Trigonal Ca2MnBr6 from first principles

This crystal was built from Ca2MnI6 (R-3; itself a constructed crystal) by replacing I by Br.

Method
The geometry is from r2SCAN+rVV10 (VASP, 500 eV cutoff) under symmetry constraints. Single-point runs followed with the hybrid HSE06 (Quantum ESPRESSO). Values from rev-vdW-DF2 (VASP) follow a separate relaxation.

Computing times, on virtual CPUs of a shared Intel Xeon server
Method | k-points | One run
r2SCAN+rVV10 (VASP) | 4×4×4 | not given
rev-vdW-DF2 (VASP) | 4×4×4 | not given
SCAN (GPAW) | 4×4×4 | 11 min on 6 CPUs
HSE06 (Quantum ESPRESSO) | 3×3×3 | not given
DD-RSH-CAM (VASP) | 3×3×3 | not given
PBEsol+DMFT (w2dynamics) | 6×6×6 | not given
One run is the wall time to compute the 9-atom cell from scratch, at fixed geometry with those k-points, plus any analysis of its bands, orbitals and charges, which differs between methods. One run of DD-RSH-CAM (VASP) leaves out the run for its permittivity. DMFT's k-points and times are for primitive cells, which can have fewer atoms, and one run covers its bands and all the iterations of its loop.

The HSE06 k-mesh misses a band edge, which was reached by a step of 0.08 eV along the r2SCAN+rVV10 bands. The formation energy's elemental references include the Br2 molecule and antiferromagnetic fcc Mn. The spins were started parallel, and another order may lie lower.

Structure
data_Ca2MnBr6
_symmetry_space_group_name_H-M 'R-3'
_symmetry_Int_Tables_number 148
_cell_length_a 7.093
_cell_length_b 7.093
_cell_length_c 18.767
_cell_angle_alpha 90
_cell_angle_beta 90
_cell_angle_gamma 120
loop_
_atom_site_label
_atom_site_fract_x
_atom_site_fract_y
_atom_site_fract_z
Ca1 0 0 0.3312
Mn1 0 0 0
Br1 0.3557 0.0179 0.2508

Stability
At 0 K, BEEF-vdW in the program VASP finds no imaginary vibration at the zone centre.

Properties
Property | Method and value
Band gap (eV) | r2SCAN+rVV10 gives 3.42, HSE06 gives 4.90, rev-vdW-DF2 gives 2.10
Formation energy (eV/atom) | r2SCAN+rVV10 gives −2.136, rev-vdW-DF2 gives −1.864
Spin moment per atom (μB) | r2SCAN+rVV10 gives 0.56, HSE06 gives 0.56, rev-vdW-DF2 gives 0.56
Volume per atom (Å³) | r2SCAN+rVV10 gives 30.28, rev-vdW-DF2 gives 30.16

In r2SCAN+rVV10 the valence edge is mainly Br p and Mn d; the conduction edge is mainly Mn d. Local-orbital LDA in the program SIESTA disagrees on the volume per atom, giving 26.76 Å³. BEEF-vdW in the program VASP disagrees on the volume per atom, giving 33.57 Å³. Dynamical mean-field theory (PBEsol+DMFT in w2dynamics; U = 6.8 eV and J = 0.76 eV on Mn d; a static U of 3 eV on Br p) describes the paramagnet at 600 K. Such results depend on U and J, and a gap is typically 0.6 eV off. The paramagnet is an insulator, whose states are 32% Mn d just below the gap and 1% just above. It has a gap of about 4.8 eV and unscreened d moments of up to 4.9 μB.